Relaxed structures: Pnma MoO3(100) on C2/m Sc2Si2O7(110)

5 cells of MoO3(100) on 3 of Sc2Si2O7(110), with [011] along [1-10]; the film is strained by +3.9% and −0.3% in the plane and −1.6% along its normal. The learned potential PET-MAD placed the film on the substrate, for up to three pairs of terminations. DFT then relaxed up to 6 Å on each side of the interface, with the rest of the substrate held and the rest of the film rigid, and the same atoms of each slab alone.

The interface (30 Mo, 174 O, 24 Sc and 24 Si atoms), relaxed in r2SCAN+rVV10:
252
Lattice="-0.7165 5.3045 0 -14.043 0 0 0 0 53.76" pbc="T T F"
O -9.759 2.594 6.72
O -5.078 2.594 6.72
O -0.397 2.594 6.72
O -11.416 0.288 6.955
O -6.735 0.288 6.955
O -2.054 0.288 6.955
Sc -13.016 3.838 7.391
Sc -8.335 3.838 7.391
Sc -3.654 3.838 7.391
Si -10.659 1.568 7.601
Si -5.978 1.568 7.601
Si -1.297 1.568 7.601
O -11.765 2.558 8.368
O -7.084 2.558 8.368
O -2.403 2.558 8.368
O -9.693 1.012 8.802
O -5.012 1.012 8.802
O -0.331 1.012 8.802
O -13.656 4.141 9.255
O -8.975 4.141 9.255
O -4.294 4.141 9.255
Si -13.829 0.021 9.947
Si -9.148 0.021 9.947
Si -4.467 0.021 9.947
Sc -12.247 2.886 10.386
Sc -7.566 2.886 10.386
Sc -2.885 2.886 10.386
O -11.127 4.656 10.728
O -6.446 4.656 10.728
O -1.765 4.656 10.728
O -12.912 0.978 10.897
O -8.231 0.978 10.897
O -3.55 0.978 10.897
O -10.85 2.13 11.878
O -6.169 2.13 11.878
O -1.488 2.13 11.878
O -13.383 3.803 11.879
O -8.702 3.803 11.879
O -4.021 3.803 11.879
Sc -11.512 0.199 12.309
Sc -6.831 0.199 12.309
Sc -2.15 0.199 12.309
Si -9.921 3.158 12.743
Si -5.24 3.158 12.743
Si -0.559 3.158 12.743
O -10.85 4.277 13.483
O -6.169 4.277 13.483
O -1.488 4.277 13.483
O -13.852 2.305 13.883
O -9.171 2.305 13.883
O -4.49 2.305 13.883
O -12.173 0.332 14.284
O -7.492 0.332 14.284
O -2.812 0.332 14.284
Si -13.102 1.452 15.024
Si -8.421 1.452 15.024
Si -3.74 1.452 15.024
Sc -11.512 4.41 15.457
Sc -6.831 4.41 15.457
Sc -2.15 4.41 15.457
O -9.64 0.806 15.888
O -4.959 0.806 15.888
O -0.278 0.806 15.888
O -12.174 2.479 15.889
O -7.492 2.479 15.889
O -2.812 2.479 15.889
O -10.133 3.63 16.966
O -5.452 3.63 16.966
O -0.771 3.63 16.966
O -12.667 5.303 16.967
O -7.986 5.303 16.967
O -3.305 5.303 16.967
Sc -10.795 1.7 17.397
Sc -6.114 1.7 17.397
Sc -1.433 1.7 17.397
Si -13.885 4.657 17.831
Si -9.204 4.657 17.831
Si -4.523 4.657 17.831
O -14.098 0.473 18.571
O -9.417 0.473 18.571
O -4.736 0.473 18.571
O -13.136 3.804 18.971
O -8.455 3.804 18.971
O -3.774 3.804 18.971
O -11.457 1.832 19.371
O -6.776 1.832 19.371
O -2.095 1.832 19.371
Si -12.386 2.951 20.112
Si -7.705 2.951 20.112
Si -3.024 2.951 20.112
Sc -10.079 0.605 20.545
Sc -5.397 0.605 20.545
Sc -0.717 0.605 20.545
O -13.604 2.309 20.968
O -8.918 2.294 20.962
O -4.24 2.31 20.981
O -11.446 3.959 20.983
O -6.772 3.958 20.991
O -2.093 3.964 20.985
O -14.081 5.137 21.904
O -9.389 5.123 21.955
O -4.729 5.137 21.98
O -11.182 1.447 22.126
O -6.492 1.442 22.137
O -1.825 1.456 22.132
Sc -10.031 3.204 22.45
Sc -0.691 3.228 22.441
Sc -5.376 3.214 22.506
Si -12.452 0.768 22.883
Si -7.744 0.756 22.922
Si -3.099 0.809 22.918
O -13.351 1.925 23.607
O -8.636 1.929 23.622
O -3.977 1.985 23.635
O -12.636 4.984 23.95
O -7.906 5.033 24.036
O -3.281 5.13 24.078
O -10.534 3.471 24.434
O -1.187 3.6 24.434
O -5.856 3.49 24.54
Si -11.653 4.463 25.141
Si -2.283 4.572 25.233
Si -6.975 4.486 25.268
Sc -14.03 2.319 25.445
Sc -9.328 2.206 25.489
Sc -4.586 2.242 25.565
O -10.205 0.427 25.785
O -5.514 0.458 25.94
O -0.794 0.545 25.881
O -12.524 3.459 26.063
O -7.917 3.484 26.149
O -3.137 3.556 26.151
O -8.136 0.315 27.529
O -2.852 1.203 27.549
O -10.762 2.3 27.514
O -5.539 3.032 27.542
O -14.441 4.053 27.54
O -12.435 0.555 29.101
Mo -14.169 4.446 29.143
Mo -7.944 0.271 29.181
Mo -2.524 1.253 29.189
Mo -10.982 2.416 29.174
Mo -5.585 3.379 29.194
O -1.476 2.611 29.398
O -4.577 4.774 29.357
O -6.909 1.634 29.462
O -9.998 3.81 29.475
O -12.735 3.16 29.609
O -7.304 4.22 29.594
O -1.854 5.248 29.646
O -9.674 1.073 29.729
O -4.223 2.09 29.763
O -11.277 2.041 31.445
O -14.335 4.181 31.398
O -2.71 0.95 31.464
O -5.79 3.129 31.452
O -8.874 5.247 31.48
O -14.015 1.477 31.748
O -5.468 0.409 31.768
O -8.55 2.546 31.768
O -3.038 3.572 31.775
O -11.638 4.65 31.761
Mo -12.981 2.857 31.947
Mo -2.035 4.97 31.948
Mo -9.894 0.73 31.951
Mo -4.431 1.785 31.952
Mo -7.52 3.927 31.956
O -9.77 0.905 33.608
O -4.296 1.966 33.608
O -12.865 3.027 33.608
O -7.391 4.088 33.608
O -1.917 5.149 33.608
O -12.516 0.379 34.201
O -7.042 1.44 34.201
O -1.568 2.5 34.201
O -10.137 3.561 34.201
O -4.663 4.622 34.201
Mo -12.631 0.201 35.863
Mo -7.157 1.262 35.863
Mo -1.683 2.323 35.863
Mo -10.252 3.384 35.863
Mo -4.778 4.445 35.863
O -2.698 0.925 36.049
O -11.267 1.986 36.049
O -5.793 3.047 36.049
O -14.362 4.108 36.049
O -8.888 5.169 36.049
O -5.421 0.451 36.361
O -13.99 1.512 36.361
O -8.516 2.572 36.361
O -3.042 3.633 36.361
O -11.611 4.694 36.361
O -12.418 0.479 38.154
O -6.944 1.54 38.154
O -1.47 2.601 38.154
O -10.039 3.662 38.154
O -4.565 4.723 38.154
O -1.095 0.003 38.466
O -9.665 1.063 38.466
O -4.191 2.124 38.466
O -12.76 3.185 38.466
O -7.286 4.246 38.466
Mo -5.211 0.73 38.651
Mo -13.78 1.79 38.651
Mo -8.306 2.851 38.651
Mo -2.832 3.912 38.651
Mo -11.401 4.973 38.651
O -5.327 0.556 40.314
O -13.896 1.617 40.314
O -8.422 2.678 40.314
O -2.948 3.739 40.314
O -11.517 4.8 40.314
O -8.061 0.033 40.895
O -2.587 1.094 40.895
O -11.156 2.155 40.895
O -5.682 3.216 40.895
O -14.251 4.277 40.895
Mo -7.945 0.197 42.556
Mo -2.471 1.258 42.556
Mo -11.04 2.319 42.556
Mo -5.566 3.38 42.556
Mo -14.135 4.44 42.556
O -12.391 0.52 42.749
O -6.917 1.581 42.749
O -1.443 2.642 42.749
O -10.012 3.703 42.749
O -4.538 4.764 42.749
O -9.666 1.008 43.053
O -4.192 2.069 43.053
O -12.761 3.13 43.053
O -7.287 4.191 43.053
O -1.813 5.252 43.053
O -2.668 0.977 44.848
O -11.237 2.038 44.848
O -5.763 3.099 44.848
O -14.332 4.16 44.848
O -8.858 5.221 44.848
O -5.419 0.393 45.176
O -13.988 1.454 45.176
O -8.514 2.515 45.176
O -3.04 3.576 45.176
O -11.609 4.637 45.176
Mo -9.871 0.727 45.359
Mo -4.397 1.788 45.359
Mo -12.967 2.849 45.359
Mo -7.493 3.91 45.359
Mo -2.019 4.971 45.359
O -9.746 0.903 47.01
O -4.272 1.964 47.01
O -12.841 3.025 47.01
O -7.367 4.085 47.01
O -1.893 5.146 47.01

The strained slab of Pnma MoO3(100) alone (30 Mo and 90 O atoms), relaxed in r2SCAN+rVV10:
120
Lattice="-0.7165 5.3045 0 -14.043 0 0 0 0 33.6" pbc="T T F"
O -8.085 0.047 7.113
O -2.611 1.108 7.113
O -11.18 2.169 7.114
O -5.707 3.229 7.113
O -14.276 4.29 7.114
Mo -7.967 0.215 8.767
Mo -2.493 1.276 8.767
Mo -11.062 2.337 8.767
Mo -5.588 3.398 8.767
Mo -14.158 4.459 8.767
O -12.416 0.546 8.956
O -6.942 1.607 8.954
O -1.468 2.668 8.954
O -10.037 3.729 8.956
O -4.564 4.79 8.955
O -9.692 1.026 9.268
O -4.218 2.086 9.268
O -12.787 3.148 9.268
O -7.313 4.208 9.268
O -1.839 5.269 9.268
O -2.706 0.973 11.059
O -11.275 2.034 11.059
O -5.801 3.095 11.059
O -14.37 4.156 11.059
O -8.896 5.216 11.059
O -5.457 0.398 11.365
O -14.026 1.459 11.365
O -8.552 2.52 11.365
O -3.078 3.581 11.365
O -11.647 4.642 11.365
Mo -9.905 0.722 11.556
Mo -4.431 1.782 11.556
Mo -13 2.843 11.556
Mo -7.526 3.904 11.556
Mo -2.052 4.965 11.556
O -9.784 0.889 13.214
O -4.31 1.95 13.214
O -12.879 3.011 13.214
O -7.405 4.072 13.214
O -1.931 5.133 13.214
O -12.53 0.363 13.807
O -7.056 1.424 13.807
O -1.582 2.485 13.807
O -10.151 3.545 13.807
O -4.677 4.606 13.807
Mo -12.645 0.185 15.469
Mo -7.171 1.246 15.469
Mo -1.697 2.307 15.469
Mo -10.266 3.368 15.469
Mo -4.792 4.429 15.469
O -2.712 0.909 15.655
O -11.281 1.97 15.655
O -5.807 3.031 15.655
O -14.376 4.092 15.655
O -8.902 5.153 15.655
O -5.435 0.435 15.967
O -14.004 1.496 15.967
O -8.53 2.557 15.967
O -3.056 3.617 15.967
O -11.625 4.678 15.967
O -12.432 0.463 17.759
O -6.958 1.524 17.759
O -1.484 2.585 17.759
O -10.053 3.646 17.759
O -4.579 4.707 17.759
O -9.678 1.048 18.072
O -4.205 2.108 18.072
O -12.774 3.169 18.072
O -7.3 4.23 18.072
O -1.826 5.291 18.072
Mo -5.225 0.714 18.257
Mo -13.794 1.775 18.257
Mo -8.32 2.836 18.257
Mo -2.846 3.896 18.257
Mo -11.415 4.957 18.257
O -5.341 0.54 19.919
O -13.91 1.601 19.919
O -8.436 2.662 19.919
O -2.962 3.723 19.919
O -11.531 4.784 19.919
O -8.075 0.017 20.5
O -2.601 1.078 20.5
O -11.17 2.139 20.5
O -5.696 3.2 20.5
O -14.265 4.261 20.5
Mo -7.959 0.181 22.162
Mo -2.485 1.242 22.162
Mo -11.054 2.303 22.162
Mo -5.58 3.364 22.162
Mo -14.149 4.425 22.162
O -12.405 0.505 22.355
O -6.931 1.565 22.355
O -1.457 2.626 22.355
O -10.026 3.687 22.355
O -4.552 4.748 22.355
O -9.68 0.992 22.659
O -4.206 2.053 22.659
O -12.775 3.114 22.659
O -7.301 4.175 22.659
O -1.827 5.236 22.659
O -2.682 0.961 24.453
O -11.251 2.022 24.453
O -5.777 3.083 24.453
O -14.346 4.144 24.453
O -8.872 5.205 24.453
O -5.433 0.377 24.782
O -14.002 1.438 24.782
O -8.528 2.499 24.782
O -3.054 3.56 24.782
O -11.623 4.621 24.782
Mo -9.885 0.712 24.965
Mo -4.411 1.772 24.965
Mo -12.981 2.833 24.965
Mo -7.507 3.894 24.965
Mo -2.033 4.955 24.965
O -9.759 0.887 26.616
O -4.285 1.948 26.616
O -12.855 3.009 26.616
O -7.381 4.07 26.616
O -1.907 5.13 26.616
